Relaxed crystal structures

Ge11RuSi12O48 (C2), relaxed in r2SCAN:
{"group": "C2", "cell": {"a": 17.147, "b": 9.881, "c": 11.115, "beta": 89.64}, "sites": [["Ru", "2a", 0, 0.2408, 0], ["Ge", "2a", 0, 0.7326, 0], ["Ge", "4c", 0.2488, 0.4788, 0.0004], ["Ge", "4c", 0.8847, 0.8846, 0.3353], ["Ge", "4c", 0.887, 0.3835, 0.3302], ["Ge", "4c", 0.1365, 0.1358, 0.3333], ["Ge", "4c", 0.1376, 0.6406, 0.3367], ["Si", "2b", 0, 0.2281, 0.5], ["Si", "2b", 0, 0.7321, 0.5], ["Si", "4c", 0.2494, 0.4774, 0.5026], ["Si", "4c", 0.8843, 0.8873, 0.8337], ["Si", "4c", 0.8831, 0.389, 0.8265], ["Si", "4c", 0.1346, 0.1313, 0.8336], ["Si", "4c", 0.1348, 0.6354, 0.8334], ["O", "4c", 0.0708, 0.1093, 0.9413], ["O", "4c", 0.0741, 0.6287, 0.9458], ["O", "4c", 0.3228, 0.3756, 0.9452], ["O", "4c", 0.327, 0.8781, 0.9445], ["O", "4c", 0.8949, 0.0496, 0.2846], ["O", "4c", 0.8994, 0.548, 0.2782], ["O", "4c", 0.1521, 0.3008, 0.2835], ["O", "4c", 0.1497, 0.8035, 0.2809], ["O", "4c", 0.0261, 0.8264, 0.6125], ["O", "4c", 0.0259, 0.3232, 0.6119], ["O", "4c", 0.2758, 0.0743, 0.6089], ["O", "4c", 0.2757, 0.5723, 0.6144], ["O", "4c", 0.0701, 0.131, 0.4529], ["O", "4c", 0.0708, 0.6355, 0.4553], ["O", "4c", 0.319, 0.379, 0.4558], ["O", "4c", 0.3205, 0.8803, 0.4499], ["O", "4c", 0.8967, 0.0424, 0.7895], ["O", "4c", 0.8949, 0.544, 0.7841], ["O", "4c", 0.1446, 0.2885, 0.793], ["O", "4c", 0.1483, 0.789, 0.7862], ["O", "4c", 0.0325, 0.829, 0.1212], ["O", "4c", 0.0304, 0.3331, 0.1374], ["O", "4c", 0.282, 0.0785, 0.1198], ["O", "4c", 0.2811, 0.5775, 0.1204]]}

Ge12Si12O47Te (P1), relaxed in r2SCAN:
{"group": "P1", "cell": {"a": 9.938, "b": 10.031, "c": 11.142, "alpha": 88.82, "beta": 89.89, "gamma": 118.5}, "sites": [["Te", "1a", 1.0044, 0.4015, 0.2477], ["Ge", "1a", 0.2406, 0.0223, 0.3368], ["Ge", "1a", 0.7275, -0.0056, 0.3329], ["Ge", "1a", 0.2527, 0.5227, 0.3438], ["Ge", "1a", 0.7274, 0.5108, 0.3331], ["Ge", "1a", -0.003, 0.2328, 0.6663], ["Ge", "1a", 0.5074, 0.2325, 0.6695], ["Ge", "1a", 0.0047, 0.7327, 0.6655], ["Ge", "1a", 0.496, 0.7277, 0.6712], ["Ge", "1a", 0.2711, 0.2576, -0.0062], ["Ge", "1a", 0.7599, 0.2471, -0.0126], ["Ge", "1a", 0.2659, 0.7631, 0.0032], ["Ge", "1a", 0.7746, 0.769, -0.0025], ["Si", "1a", 0.235, -0.0035, 0.8276], ["Si", "1a", 0.7203, -0.0062, 0.8276], ["Si", "1a", 0.2201, 0.4944, 0.8361], ["Si", "1a", 0.7395, 0.4966, 0.8336], ["Si", "1a", -0.0166, 0.1848, 0.1421], ["Si", "1a", 0.5116, 0.2386, 0.1643], ["Si", "1a", 0.0113, 0.7632, 0.1717], ["Si", "1a", 0.5096, 0.7323, 0.1696], ["Si", "1a", 0.274, 0.2792, 0.5073], ["Si", "1a", 0.7663, 0.2653, 0.4948], ["Si", "1a", 0.2837, 0.7901, 0.5032], ["Si", "1a", 0.761, 0.7629, 0.5055], ["O", "1a", 0.5693, 0.37, 0.2631], ["O", "1a", 0.0688, 0.8867, 0.2774], ["O", "1a", 0.5578, 0.8638, 0.2689], ["O", "1a", 0.1462, 0.2033, 0.6144], ["O", "1a", 0.6499, 0.2002, 0.6094], ["O", "1a", 0.1554, 0.7095, 0.6096], ["O", "1a", 0.6462, 0.6992, 0.6213], ["O", "1a", 0.2813, 0.4275, 0.9449], ["O", "1a", 0.805, 0.4296, 0.9397], ["O", "1a", 0.2981, 0.9348, 0.9378], ["O", "1a", 0.7883, 0.9344, 0.9356], ["O", "1a", 0.3627, 0.0577, 0.7208], ["O", "1a", 0.8484, 0.0613, 0.7207], ["O", "1a", 0.3476, 0.5591, 0.7284], ["O", "1a", 0.8644, 0.5603, 0.7246], ["O", "1a", 0.2176, 0.1731, 0.3895], ["O", "1a", 0.7005, 0.1417, 0.388], ["O", "1a", 0.2416, 0.6849, 0.3876], ["O", "1a", 0.6862, 0.6429, 0.3983], ["O", "1a", 0.4483, 0.291, 0.0476], ["O", "1a", 0.9181, 0.2209, 0.0183], ["O", "1a", 0.4363, 0.7759, 0.0549], ["O", "1a", 0.956, 0.8176, 0.0518], ["O", "1a", 0.0607, 0.3658, 0.7803], ["O", "1a", 0.5774, 0.3648, 0.7841], ["O", "1a", 0.0719, 0.8673, 0.7779], ["O", "1a", 0.5598, 0.8553, 0.7868], ["O", "1a", 0.1372, 0.1742, 0.1121], ["O", "1a", 0.6491, 0.2059, 0.1188], ["O", "1a", 0.1497, 0.7323, 0.1291], ["O", "1a", 0.6508, 0.7097, 0.1208], ["O", "1a", 0.3007, 0.4475, 0.47], ["O", "1a", 0.7807, 0.4271, 0.4497], ["O", "1a", 0.2967, 0.9517, 0.4608], ["O", "1a", 0.7843, 0.9259, 0.4569], ["O", "1a", 0.3793, 0.0819, 0.2232], ["O", "1a", 0.8613, 0.0338, 0.2152], ["O", "1a", 0.3974, 0.572, 0.2352], ["O", "1a", 0.8685, 0.6086, 0.2242], ["O", "1a", 0.2098, 0.1355, 0.8738], ["O", "1a", 0.6734, 0.1201, 0.8727], ["O", "1a", 0.1881, 0.6252, 0.8929], ["O", "1a", 0.7118, 0.6299, 0.8889], ["O", "1a", 0.4371, 0.3007, 0.5539], ["O", "1a", 0.9326, 0.2954, 0.5428], ["O", "1a", 0.4457, 0.813, 0.5546], ["O", "1a", 0.9279, 0.7869, 0.5451]]}

Ge12Si12O47Se (P1), relaxed in r2SCAN:
{"group": "P1", "cell": {"a": 10.091, "b": 8.586, "c": 11.133, "alpha": 90.11, "beta": 90.69, "gamma": 89.84}, "sites": [["Se", "1a", 0.0462, 0.1218, 0.115], ["Ge", "1a", 0.2345, 0, 0.3274], ["Ge", "1a", 0.7115, 0.9977, 0.3399], ["Ge", "1a", 0.4806, 0.4991, 0.3333], ["Ge", "1a", 0.9812, 0.4993, 0.3384], ["Ge", "1a", 0.8886, 0.2256, 0.6654], ["Ge", "1a", 0.3889, 0.2291, 0.6681], ["Ge", "1a", 0.1346, 0.7374, 0.6634], ["Ge", "1a", 0.6346, 0.7322, 0.6653], ["Ge", "1a", 0.1528, 0.2786, 0.9851], ["Ge", "1a", 0.6309, 0.2766, -0.0009], ["Ge", "1a", 0.3803, 0.7705, -0.001], ["Ge", "1a", 0.8786, 0.7622, 0.0019], ["Si", "1a", 0.243, 0.0056, 0.8253], ["Si", "1a", 0.7317, 0.001, 0.8341], ["Si", "1a", 0.479, 0.5055, 0.8301], ["Si", "1a", 0.9832, 0.5035, 0.8309], ["Si", "1a", 0.8606, 0.2362, 0.174], ["Si", "1a", 0.3892, 0.2323, 0.1642], ["Si", "1a", 0.1356, 0.7184, 0.1667], ["Si", "1a", 0.6283, 0.7279, 0.1671], ["Si", "1a", 0.1356, 0.2627, 0.5013], ["Si", "1a", 0.6344, 0.2735, 0.5048], ["Si", "1a", 0.3837, 0.7701, 0.4982], ["Si", "1a", 0.882, 0.7732, 0.5005], ["O", "1a", 0.873, 0.3563, 0.2852], ["O", "1a", 0.3816, 0.3488, 0.2792], ["O", "1a", 0.1382, 0.844, 0.2764], ["O", "1a", 0.6199, 0.8428, 0.2834], ["O", "1a", 0.0451, 0.1914, 0.6074], ["O", "1a", 0.5513, 0.2172, 0.6199], ["O", "1a", 0.292, 0.7049, 0.6062], ["O", "1a", 0.7934, 0.7045, 0.6093], ["O", "1a", 0.0835, 0.4557, 0.9407], ["O", "1a", 0.5707, 0.4519, 0.9435], ["O", "1a", 0.3188, 0.9487, 0.9477], ["O", "1a", 0.8214, 0.9394, 0.9463], ["O", "1a", 0.3477, 0.0437, 0.7192], ["O", "1a", 0.8267, 0.0535, 0.7245], ["O", "1a", 0.5739, 0.5575, 0.7204], ["O", "1a", 0.0706, 0.5649, 0.7193], ["O", "1a", 0.1335, 0.1441, 0.3879], ["O", "1a", 0.6137, 0.144, 0.3995], ["O", "1a", 0.379, 0.6459, 0.3878], ["O", "1a", 0.8824, 0.6511, 0.3889], ["O", "1a", 0.3105, 0.3082, 0.0497], ["O", "1a", 0.7867, 0.3176, 0.0608], ["O", "1a", 0.5392, 0.7981, 0.0574], ["O", "1a", 0.0395, 0.7762, 0.0579], ["O", "1a", 0.8946, 0.3578, 0.7844], ["O", "1a", 0.3839, 0.3655, 0.7843], ["O", "1a", 0.1401, 0.8724, 0.7805], ["O", "1a", 0.6344, 0.8649, 0.784], ["O", "1a", 0.5395, 0.2041, 0.1185], ["O", "1a", 0.2831, 0.6935, 0.1131], ["O", "1a", 0.7789, 0.7043, 0.1208], ["O", "1a", 0.0775, 0.4304, 0.4577], ["O", "1a", 0.583, 0.4394, 0.4523], ["O", "1a", 0.3318, 0.9367, 0.4486], ["O", "1a", 0.8228, 0.9376, 0.4516], ["O", "1a", 0.3361, 0.0642, 0.211], ["O", "1a", 0.7912, 0.0764, 0.2166], ["O", "1a", 0.5747, 0.5599, 0.2114], ["O", "1a", 0.083, 0.5542, 0.2203], ["O", "1a", 0.1658, 0.1667, 0.8529], ["O", "1a", 0.6395, 0.1435, 0.881], ["O", "1a", 0.3844, 0.6473, 0.8742], ["O", "1a", 0.8799, 0.6332, 0.8806], ["O", "1a", 0.2854, 0.2903, 0.5509], ["O", "1a", 0.7879, 0.2932, 0.5474], ["O", "1a", 0.534, 0.7971, 0.5472], ["O", "1a", 0.0317, 0.8055, 0.548]]}

PbGe12Si11O48 (C2), relaxed in r2SCAN:
{"group": "C2", "cell": {"a": 17.408, "b": 9.85, "c": 11.134, "beta": 90.24}, "sites": [["Pb", "2a", 0, 0.2134, 0], ["Si", "2a", 0, 0.7389, 0], ["Si", "4c", 0.2418, 0.4743, 0.0035], ["Si", "4c", 0.8802, 0.8826, 0.3404], ["Si", "4c", 0.8848, 0.3808, 0.331], ["Si", "4c", 0.1358, 0.138, 0.3324], ["Si", "4c", 0.137, 0.6451, 0.3367], ["Ge", "2b", 0, 0.2229, 0.5], ["Ge", "2b", 0, 0.733, 0.5], ["Ge", "4c", 0.2487, 0.4777, 0.5032], ["Ge", "4c", 0.8785, 0.8909, 0.8387], ["Ge", "4c", 0.8867, 0.3927, 0.8233], ["Ge", "4c", 0.1464, 0.1244, 0.826], ["Ge", "4c", 0.1331, 0.6362, 0.8327], ["O", "4c", 0.0865, 0.0884, 0.9473], ["O", "4c", 0.0659, 0.6399, 0.9474], ["O", "4c", 0.31, 0.3773, 0.9529], ["O", "4c", 0.3293, 0.8788, 0.9525], ["O", "4c", 0.8865, 0.0408, 0.3023], ["O", "4c", 0.8986, 0.5356, 0.2864], ["O", "4c", 0.1501, 0.2956, 0.2953], ["O", "4c", 0.1502, 0.7993, 0.2891], ["O", "4c", 0.0354, 0.8325, 0.6171], ["O", "4c", 0.0346, 0.3235, 0.6168], ["O", "4c", 0.2826, 0.0837, 0.6132], ["O", "4c", 0.2829, 0.5783, 0.6205], ["O", "4c", 0.0719, 0.122, 0.4377], ["O", "4c", 0.0742, 0.6342, 0.444], ["O", "4c", 0.3194, 0.3684, 0.4497], ["O", "4c", 0.3237, 0.8753, 0.4405], ["O", "4c", 0.8926, 0.0573, 0.7883], ["O", "4c", 0.8942, 0.5604, 0.7783], ["O", "4c", 0.1485, 0.2947, 0.7835], ["O", "4c", 0.1496, 0.798, 0.776], ["O", "4c", 0.0335, 0.8339, 0.1073], ["O", "4c", 0.0205, 0.34, 0.1419], ["O", "4c", 0.2819, 0.0746, 0.1062], ["O", "4c", 0.2655, 0.5636, 0.1216]]}

PbGe12Si11O48 (P1), relaxed in r2SCAN:
{"group": "P1", "cell": {"a": 9.944, "b": 10.194, "c": 11.062, "alpha": 89.39, "beta": 91.36, "gamma": 120}, "sites": [["Pb", "1a", 0.3937, 0.5868, 0.894], ["Ge", "1a", 0.22, 0.0077, 0.3363], ["Ge", "1a", 0.7292, -0.0034, 0.3481], ["Ge", "1a", 0.2337, 0.5053, 0.327], ["Ge", "1a", 0.7275, 0.4991, 0.3281], ["Ge", "1a", -0.0009, 0.2252, 0.6787], ["Ge", "1a", 0.4955, 0.2377, 0.6705], ["Ge", "1a", 0.0093, 0.7138, 0.661], ["Ge", "1a", 0.504, 0.7285, 0.6471], ["Ge", "1a", 0.208, 0.2179, 0.9907], ["Ge", "1a", 0.7506, 0.2612, -0.0079], ["Ge", "1a", 0.2735, 0.786, 0.0122], ["Ge", "1a", 0.777, 0.7767, -0.0016], ["Si", "1a", 0.2256, -0.0153, 0.8341], ["Si", "1a", 0.7232, -0.0053, 0.8265], ["Si", "1a", 0.7345, 0.5045, 0.8277], ["Si", "1a", -0.0203, 0.2284, 0.1717], ["Si", "1a", 0.4772, 0.2381, 0.1538], ["Si", "1a", 0.0031, 0.7411, 0.1752], ["Si", "1a", 0.5083, 0.7402, 0.1734], ["Si", "1a", 0.2665, 0.2764, 0.5013], ["Si", "1a", 0.768, 0.2708, 0.5123], ["Si", "1a", 0.2767, 0.774, 0.4891], ["Si", "1a", 0.7846, 0.7696, 0.4957], ["O", "1a", 0.0563, 0.3543, 0.2779], ["O", "1a", 0.5526, 0.3694, 0.2572], ["O", "1a", 0.0417, 0.8613, 0.2841], ["O", "1a", 0.5586, 0.8407, 0.2957], ["O", "1a", 0.1545, 0.219, 0.6185], ["O", "1a", 0.6463, 0.2133, 0.6223], ["O", "1a", 0.1612, 0.6995, 0.6024], ["O", "1a", 0.6677, 0.7188, 0.6074], ["O", "1a", 0.1829, 0.3503, 0.8922], ["O", "1a", 0.7928, 0.4373, 0.9365], ["O", "1a", 0.3108, 0.9605, 0.9514], ["O", "1a", 0.7973, 0.9439, 0.9382], ["O", "1a", 0.3475, 0.0679, 0.7266], ["O", "1a", 0.8351, 0.0497, 0.7093], ["O", "1a", 0.361, 0.5584, 0.6985], ["O", "1a", 0.85, 0.5486, 0.7139], ["O", "1a", 0.189, 0.1469, 0.3968], ["O", "1a", 0.703, 0.1359, 0.4127], ["O", "1a", 0.208, 0.6509, 0.3797], ["O", "1a", 0.7048, 0.6437, 0.3883], ["O", "1a", 0.4002, 0.2906, 0.0427], ["O", "1a", 0.9217, 0.2955, 0.0635], ["O", "1a", 0.4572, 0.8219, 0.0705], ["O", "1a", 0.9513, 0.8021, 0.0562], ["O", "1a", 0.0297, 0.2885, 0.8355], ["O", "1a", 0.5605, 0.3762, 0.7831], ["O", "1a", 0.0758, 0.8326, 0.7855], ["O", "1a", 0.5614, 0.85, 0.7785], ["O", "1a", 0.1035, 0.1832, 0.1208], ["O", "1a", 0.6073, 0.2049, 0.1003], ["O", "1a", 0.1565, 0.7358, 0.1399], ["O", "1a", 0.6457, 0.716, 0.1181], ["O", "1a", 0.2994, 0.4371, 0.446], ["O", "1a", 0.7863, 0.4213, 0.4454], ["O", "1a", 0.2945, 0.9345, 0.445], ["O", "1a", 0.8236, 0.9359, 0.4479], ["O", "1a", 0.345, 0.0825, 0.2143], ["O", "1a", 0.8385, 0.0715, 0.2195], ["O", "1a", 0.364, 0.5723, 0.207], ["O", "1a", 0.8685, 0.5742, 0.2168], ["O", "1a", 0.1465, 0.0801, 0.8815], ["O", "1a", 0.6911, 0.126, 0.8769], ["O", "1a", 0.2136, 0.651, 0.9025], ["O", "1a", 0.7194, 0.6457, 0.8792], ["O", "1a", 0.4326, 0.2962, 0.5438], ["O", "1a", 0.9377, 0.3132, 0.5711], ["O", "1a", 0.4506, 0.8134, 0.532], ["O", "1a", 0.9482, 0.7876, 0.5427]]}

PbGe12Si11O48 (P1), relaxed in r2SCAN:
{"group": "P1", "cell": {"a": 9.893, "b": 9.92, "c": 11.167, "alpha": 90.1, "beta": 90.03, "gamma": 119.48}, "sites": [["Pb", "1a", -0.0002, -0.0005, -0.0002], ["Ge", "1a", 0.2298, 0.7836, 0.3464], ["Ge", "1a", 0.2323, 0.2939, 0.8309], ["Ge", "1a", 0.4423, 0.2483, 0.1675], ["Ge", "1a", 0.5009, 0.5301, 0.9973], ["Ge", "1a", 0.7049, 0.2696, 0.8353], ["Ge", "1a", 0.7125, 0.2828, 0.3416], ["Ge", "1a", 0.9377, 0.2251, 0.1787], ["Ge", "1a", 0.9394, 0.2188, 0.6694], ["Ge", "1a", 0.9452, 0.7105, 0.1813], ["Ge", "1a", 0.9545, 0.736, 0.6747], ["Ge", "1a", 0.9886, 0.4899, 0.0026], ["Ge", "1a", 0.9967, 0.5037, 0.5068], ["Si", "1a", 0.204, 0.27, 0.3409], ["Si", "1a", 0.2206, 0.77, 0.8423], ["Si", "1a", 0.4453, 0.7436, 0.666], ["Si", "1a", 0.4476, 0.2497, 0.6632], ["Si", "1a", 0.4562, 0.7487, 0.1722], ["Si", "1a", 0.4758, 0.507, 0.502], ["Si", "1a", 0.4791, 0.0058, 0.0091], ["Si", "1a", 0.4927, 0.0203, 0.5091], ["Si", "1a", 0.711, 0.7641, 0.3344], ["Si", "1a", 0.7191, 0.7854, 0.8226], ["Si", "1a", 0.9834, 0.9905, 0.4979], ["O", "1a", 0.0112, 0.3314, 0.0452], ["O", "1a", 0.0198, 0.3479, 0.5495], ["O", "1a", 0.022, 0.814, 0.049], ["O", "1a", 0.0248, 0.8628, 0.5528], ["O", "1a", 0.0615, 0.2961, 0.7948], ["O", "1a", 0.0689, 0.308, 0.2976], ["O", "1a", 0.0716, 0.8026, 0.3012], ["O", "1a", 0.0853, 0.8058, 0.795], ["O", "1a", 0.137, 0.1287, 0.4364], ["O", "1a", 0.1622, 0.6355, 0.9439], ["O", "1a", 0.1795, 0.6531, 0.4652], ["O", "1a", 0.2139, 0.1762, 0.9534], ["O", "1a", 0.2648, 0.2231, 0.2199], ["O", "1a", 0.2788, 0.2239, 0.7028], ["O", "1a", 0.2865, 0.7191, 0.7277], ["O", "1a", 0.2907, 0.7177, 0.2245], ["O", "1a", 0.3398, 0.4234, 0.4032], ["O", "1a", 0.3547, 0.9289, 0.901], ["O", "1a", 0.3767, 0.9632, 0.3941], ["O", "1a", 0.3778, 0.479, 0.8721], ["O", "1a", 0.4097, 0.07, 0.1129], ["O", "1a", 0.4191, 0.5853, 0.6037], ["O", "1a", 0.4261, 0.0893, 0.61], ["O", "1a", 0.4258, 0.5851, 0.1167], ["O", "1a", 0.5064, 0.8781, 0.5652], ["O", "1a", 0.5149, 0.878, 0.0681], ["O", "1a", 0.5173, 0.3835, 0.5624], ["O", "1a", 0.5322, 0.3825, 0.0513], ["O", "1a", 0.5583, 0.3023, 0.7811], ["O", "1a", 0.5604, 0.3118, 0.2956], ["O", "1a", 0.5739, 0.7979, 0.7713], ["O", "1a", 0.5835, 0.8041, 0.2789], ["O", "1a", 0.6318, 0.6355, 0.4381], ["O", "1a", 0.641, 0.1415, 0.9555], ["O", "1a", 0.6608, 0.1547, 0.4625], ["O", "1a", 0.6754, 0.6847, 0.9464], ["O", "1a", 0.7578, 0.2033, 0.2189], ["O", "1a", 0.7589, 0.191, 0.7161], ["O", "1a", 0.7692, 0.6948, 0.2259], ["O", "1a", 0.7738, 0.7053, 0.7208], ["O", "1a", 0.8497, 0.9162, 0.3963], ["O", "1a", 0.852, 0.4469, 0.8883], ["O", "1a", 0.8577, 0.9584, 0.8546], ["O", "1a", 0.8663, 0.4614, 0.3875], ["O", "1a", 0.9047, 0.0383, 0.1498], ["O", "1a", 0.9191, 0.048, 0.6097], ["O", "1a", 0.9264, 0.5317, 0.1388], ["O", "1a", 0.9251, 0.5544, 0.632]]}
